Relaxed crystal structures

ScCl2F (Immm), relaxed in r2SCAN+rVV10:
{"group": "Immm", "cell": {"a": 3.64, "b": 4.008, "c": 11.801}, "sites": [["Sc", "2a", 0, 0, 0], ["Cl", "4j", 0.5, 0, 0.1444], ["F", "2d", 0.5, 0, 0.5]]}

ClF (P21/c), relaxed in r2SCAN+rVV10:
{"group": "P2_1/c", "cell": {"a": 6.153, "b": 3.767, "c": 6.318, "beta": 104.59}, "sites": [["Cl", "4e", 0.1637, -0.0071, 0.2923], ["F", "4e", 0.382, 0.7173, 0.3503]]}

ScIn2Cl4F (P4/mmm), relaxed in r2SCAN+rVV10:
{"group": "P4/mmm", "cell": {"a": 7.304, "c": 4.036}, "sites": [["Sc", "1a", 0, 0, 0], ["F", "1b", 0, 0, 0.5], ["Cl", "4j", 0.2404, 0.2404, 0], ["In", "2e", 0, 0.5, 0.5]]}

ScGa2Cl4F (P4/mmm), relaxed in r2SCAN+rVV10:
{"group": "P4/mmm", "cell": {"a": 7.039, "c": 3.989}, "sites": [["Sc", "1a", 0, 0, 0], ["F", "1b", 0, 0, 0.5], ["Cl", "4j", 0.2485, 0.2485, 0], ["Ga", "2e", 0, 0.5, 0.5]]}

Br2ClF (P21/m), relaxed in r2SCAN+rVV10:
{"group": "P2_1/m", "cell": {"a": 4.059, "b": 6.66, "c": 7.471, "beta": 90.87}, "sites": [["Br", "2e", 0.0169, 0.25, 0.1272], ["Br", "2e", 0.4365, 0.25, 0.8523], ["Cl", "2e", 0.1285, 0.25, 0.6111], ["F", "2e", 0.7412, 0.25, 0.3244]]}

Br4Cl3F (Amm2), relaxed in r2SCAN+rVV10:
{"group": "Amm2", "cell": {"a": 14.977, "b": 6.367, "c": 4.453}, "sites": [["Br", "4c", 0.1303, 0, 0], ["Br", "4c", 0.3857, 0, 0.0114], ["Cl", "2a", 0, 0, 0.6856], ["Cl", "4c", 0.2613, 0, 0.3141], ["F", "2b", 0.5, 0, 0.7471]]}

(BrCl)2(BrF3) (Cm), relaxed in r2SCAN+rVV10:
{"group": "Cm", "cell": {"a": 5.334, "b": 6.12, "c": 11.847, "beta": 104.91}, "sites": [["Br", "2a", 0, 0, 0], ["Br", "2a", 0.1706, 0, 0.3477], ["Br", "2a", 0.0963, 0, 0.6907], ["Cl", "2a", 0.3788, 0, 0.2071], ["Cl", "2a", 0.8933, 0, 0.5063], ["F", "2a", 0.2453, 0, 0.9074], ["F", "2a", 0.7456, 0, 0.8694], ["F", "2a", 0.7537, 0, 0.084]]}

(BrCl)2(BrF3) (P1), relaxed in r2SCAN+rVV10:
{"group": "P1", "cell": {"a": 3.952, "b": 4.267, "c": 11.047, "alpha": 90.05, "beta": 96.43, "gamma": 98.94}, "sites": [["Br", "1a", 0, 0, 0], ["Br", "1a", 0.0269, 0.4379, 0.6861], ["Br", "1a", 0.1485, 0.9237, 0.3574], ["Cl", "1a", 0.3971, 0.2164, 0.2157], ["Cl", "1a", 0.7764, 0.5886, 0.5157], ["F", "1a", 0.221, 0.3211, 0.9041], ["F", "1a", 0.7213, 0.8637, 0.8671], ["F", "1a", 0.7742, 0.6729, 0.0837]]}
